Relaxed point defects in LiHfRh4Ga2 (P4/mmm)

Each is one defect in a periodic cell, named by the atoms that it adds and removes. Nearby atoms may have rearranged, and its site needn't be the most stable one. Unless it was free, the lattice is the bulk crystal's, which may come from another functional.

One Ga vacancy (Ga15Hf8Li8Rh32), relaxed in r2SCAN:
63
Lattice="0 8.5984 -6.0675 8.5984 0 -6.0675 0 -8.5984 -6.0675" pbc="T T T"
Ga 4.289 0.011 -15.133
Rh 8.597 -6.449 -13.554
Rh 6.432 -4.296 -13.595
Rh 4.303 -2.166 -13.595
Rh 8.595 -2.133 -13.595
Rh 2.15 -0.001 -13.554
Rh 6.465 -0.003 -13.595
Rh 4.3 2.15 -13.554
Rh 6.465 4.303 -13.595
Rh 8.595 6.432 -13.595
Li 8.586 -4.287 -12.135
Ga 6.449 -2.15 -12.135
Li 4.311 -0.012 -12.135
Ga 6.472 2.15 -12.135
Rh 8.597 -6.449 -10.716
Rh 6.432 -4.296 -10.675
Rh 4.303 -2.166 -10.675
Rh 8.595 -2.133 -10.675
Rh 2.15 -0.001 -10.716
Rh 6.465 -0.003 -10.675
Rh 4.3 2.15 -10.716
Rh 6.465 4.303 -10.675
Rh 8.595 6.432 -10.675
Hf 2.15 2.15 -9.183
Hf 6.449 -6.449 -9.101
Ga 0.011 -4.31 -9.066
Ga 4.289 -4.31 -9.066
Hf 2.15 -2.15 -9.101
Hf 6.449 -2.15 -9.101
Ga 0.011 0.011 -9.137
Ga 4.289 0.011 -9.137
Hf 6.449 2.15 -9.101
Ga 4.289 4.289 -9.137
Hf 6.449 6.449 -9.101
Hf 2.15 -6.449 -9.02
Rh 2.15 -4.298 -7.486
Rh 4.303 -2.133 -7.528
Rh 2.15 0.014 -7.544
Rh 6.432 -0.003 -7.528
Rh 0.014 2.15 -7.544
Rh 4.285 2.15 -7.544
Rh 2.15 4.285 -7.544
Li 4.311 -4.287 -6.067
Ga 2.15 -2.127 -6.067
Ga 6.449 -2.15 -6.067
Li 0.015 0.015 -6.067
Li 4.284 0.015 -6.067
Li 8.586 -0.012 -6.067
Ga 2.15 2.15 -6.067
Ga 6.426 2.15 -6.067
Li 0.015 4.284 -6.067
Li 4.284 4.284 -6.067
Ga 2.15 6.426 -6.067
Rh 2.15 -4.298 -4.649
Rh 4.303 -2.133 -4.607
Rh 2.15 0.014 -4.591
Rh 6.432 -0.003 -4.607
Rh 0.014 2.15 -4.591
Rh 4.285 2.15 -4.591
Rh 2.15 4.285 -4.591
Ga 0.011 -4.31 -3.069
Hf 2.15 -2.15 -3.034
Ga 0.011 0.011 -2.998
